Crystal record: CaNiPt3SO7 (R3m)

CaNiPt3SO7 was modelled from CaNiPt3O8 (R-3m; itself a constructed crystal) by replacing 12.5% of the O by S in an ordered pattern.

Method
We optimised the atoms and lattice with plane-wave HSE06 in our DFT code, keeping the symmetry. We then ran the hybrid revM06 (VASP) on the result. For comparison we relaxed it with r2SCAN (our DFT code).

Computing times, on virtual CPUs of a shared AMD EPYC server
Method | k-points | One run
HSE06 (our DFT code) | 3×3×3 | 85 s on 2 CPUs
r2SCAN (our DFT code) | 5×5×5 | 2.5 min on 1 CPU
revM06 (VASP) | 3×3×3 | not given
PBEsol+DMFT (w2dynamics) | 8×8×8 | not given
One run is the wall time to compute the 13-atom cell from scratch, at fixed geometry with those k-points, plus any analysis of its bands, orbitals and charges, which differs between methods. Semilocal runs correct the energies, forces and stresses of HSE06 (our DFT code) for a coarse k-mesh, and a single run's time leaves them out. DMFT's k-points and times are for primitive cells, which can have fewer atoms, and one run covers its bands and all the iterations of its loop.

The revM06 k-mesh misses a band edge, which was reached by a step of 0.37 eV along the r2SCAN bands. Spin-orbit coupling is left out of the properties listed below, though the crystal holds Pt. The formation energy's elemental references include the S8 molecule. revM06 is a global hybrid meta-GGA of the Minnesota family, with many parameters that were fitted to molecules. revM06 typically makes a semiconductor's gap 1.3 eV too wide. The HSE06 k-mesh is coarse, which can put its gap about 0.05 eV off. Bulk CaNiPt3SO7 was computed with parallel spins. At its relaxed geometry under PBEsol, the lower of two antiparallel starts ends within 15 meV per magnetic atom, so the true order is left open.

Structure
The crystal is trigonal (R3m). Its primitive cell in extended XYZ format, in Å:
13
Lattice="3.1313 1.8079 5.3816 -3.1313 1.8079 5.3816 0 -3.6157 5.3816" pbc="T T T"
S 0 0 4.004
O 0 0 12.342
O -1.637 0.945 7.076
O 1.66 -0.958 9.032
O 0 -1.89 7.076
O 0 1.916 9.032
O 1.637 0.945 7.076
O -1.66 -0.958 9.032
Ca 0 0 0.015
Ni 0 0 8.036
Pt 0 1.773 13.431
Pt -1.536 -0.887 13.431
Pt 1.536 -0.887 13.431

Properties
Band gap (eV): HSE06 gives 2.94, r2SCAN gives 1.55, revM06 gives 4.96
Formation energy (eV/atom): HSE06 gives −1.078, r2SCAN gives −1.112
Spin moment per atom (μB): HSE06 gives 0.15, r2SCAN gives 0.15, revM06 gives 0.15
Volume per atom (Å³): HSE06 gives 14.06, r2SCAN gives 13.96

Dynamical mean-field theory (PBEsol+DMFT in w2dynamics; U = 8.9 eV and J = 0.93 eV on Ni d; a static U of 8 eV on O p and 3 eV on S p) describes the paramagnet at 600 K. Such results depend on U and J, and a gap is typically 0.6 eV off. The paramagnet is an insulator, whose states are 3% Ni d just below the gap and 0% just above. It has a gap of about 2.0 eV and unscreened d moments of up to 1.9 μB.

Stability
At 0 K, PBEsol in our DFT code finds no imaginary vibration at the zone centre.